Relaxed structures: P4/nmm PrOI(001) on F-43m InP(110)

3 cells of PrOI(001) on 2 of InP(110), with [100] along [1-10]; the film is strained by +1.4% and −4.4% in the plane and +3.5% along its normal. The learned potential PET-MAD placed the film on the substrate, for up to three pairs of terminations. DFT then relaxed up to 6 Å on each side of the interface, with the rest of the substrate held and the rest of the film rigid, and the same atoms of each slab alone.

The interface (12 I, 22 In, 12 O, 22 P and 12 Pr atoms), relaxed in r2SCAN+rVV10:
80
Lattice="4.162 0 0 0 11.772 0 0 0 53.76" pbc="T T F"
P 2.079 4.235 6.872
P 2.079 10.121 6.872
In 4.16 5.468 7.532
In 4.16 11.354 7.532
In 2.084 2.93 9.092
In 2.084 8.816 9.092
P 0.002 1.466 9.192
P 0.002 7.352 9.192
P 2.082 4.383 11.226
P 2.082 10.269 11.226
In 0.002 5.865 11.286
In 0.002 11.752 11.286
P 0 1.472 13.332
In 2.081 2.943 13.332
P 0 7.358 13.332
In 2.081 8.829 13.332
In 0 0 15.413
P 2.081 4.415 15.413
In 0 5.886 15.413
P 2.081 10.3 15.413
P 0 1.472 17.494
In 2.081 2.943 17.494
P 0 7.358 17.494
In 2.081 8.829 17.494
In 0 0 19.575
P 2.081 4.415 19.575
In 0 5.886 19.575
P 2.081 10.3 19.575
P 0 1.472 21.656
In 2.081 2.943 21.656
P 0 7.358 21.656
In 2.081 8.829 21.656
P 2.078 4.417 23.737
In 4.159 5.895 23.726
In 4.158 11.73 23.696
P 2.077 10.255 23.765
P 4.155 1.482 25.746
In 2.074 2.937 25.834
P 4.155 7.364 25.841
In 2.074 8.849 25.937
In 4.154 5.431 27.465
In 4.153 11.455 27.495
P 2.073 4.162 28.063
P 2.072 10.201 28.109
I 4.148 1.271 30.899
I 4.149 5.24 31.064
I 4.149 9.088 31.055
Pr 2.067 3.236 32.891
Pr 2.067 7.172 32.926
Pr 2.067 11.081 32.89
O 2.067 1.278 34.134
O 4.148 3.231 34.052
O 4.148 7.162 34.1
O 4.148 11.096 34.061
O 2.067 5.189 34.154
O 2.067 9.136 34.165
Pr 4.148 1.277 35.324
Pr 4.148 5.201 35.324
Pr 4.148 9.125 35.324
I 2.067 3.239 37.23
I 2.067 7.163 37.23
I 2.067 11.087 37.23
I 4.147 1.277 40.563
I 4.147 5.201 40.563
I 4.147 9.125 40.563
Pr 2.067 3.239 42.47
Pr 2.067 7.163 42.47
Pr 2.067 11.087 42.47
O 2.069 1.274 43.741
O 4.152 3.237 43.688
O 2.069 5.198 43.741
O 4.152 7.161 43.688
O 2.069 9.122 43.741
O 4.152 11.085 43.688
Pr 4.151 1.272 44.951
Pr 4.151 5.196 44.951
Pr 4.151 9.12 44.951
I 2.069 3.238 46.901
I 2.069 7.162 46.901
I 2.069 11.086 46.901

The strained slab of P4/nmm PrOI(001) alone (12 I, 12 O and 12 Pr atoms), relaxed in r2SCAN+rVV10:
36
Lattice="4.162 0 0 0 11.772 0 0 0 30.24" pbc="T T F"
I 4.145 1.28 7.21
I 4.145 5.204 7.21
I 4.145 9.129 7.21
Pr 2.064 3.242 9.126
Pr 2.064 7.166 9.126
Pr 2.064 11.09 9.126
O 4.145 3.242 10.297
O 4.145 7.166 10.297
O 4.145 11.09 10.297
O 2.064 1.28 10.376
O 2.064 5.204 10.376
O 2.064 9.128 10.376
Pr 4.145 1.28 11.548
Pr 4.145 5.204 11.548
Pr 4.145 9.128 11.548
I 2.064 3.243 13.454
I 2.064 7.167 13.454
I 2.064 11.091 13.454
I 4.144 1.28 16.787
I 4.144 5.204 16.787
I 4.144 9.128 16.787
Pr 2.063 3.242 18.694
Pr 2.063 7.166 18.694
Pr 2.063 11.09 18.694
O 4.149 3.241 19.911
O 4.149 7.165 19.911
O 4.149 11.089 19.911
O 2.066 1.278 19.965
O 2.066 5.202 19.965
O 2.066 9.126 19.965
Pr 4.148 1.275 21.175
Pr 4.148 5.199 21.175
Pr 4.148 9.123 21.175
I 2.066 3.241 23.125
I 2.066 7.165 23.125
I 2.066 11.089 23.125
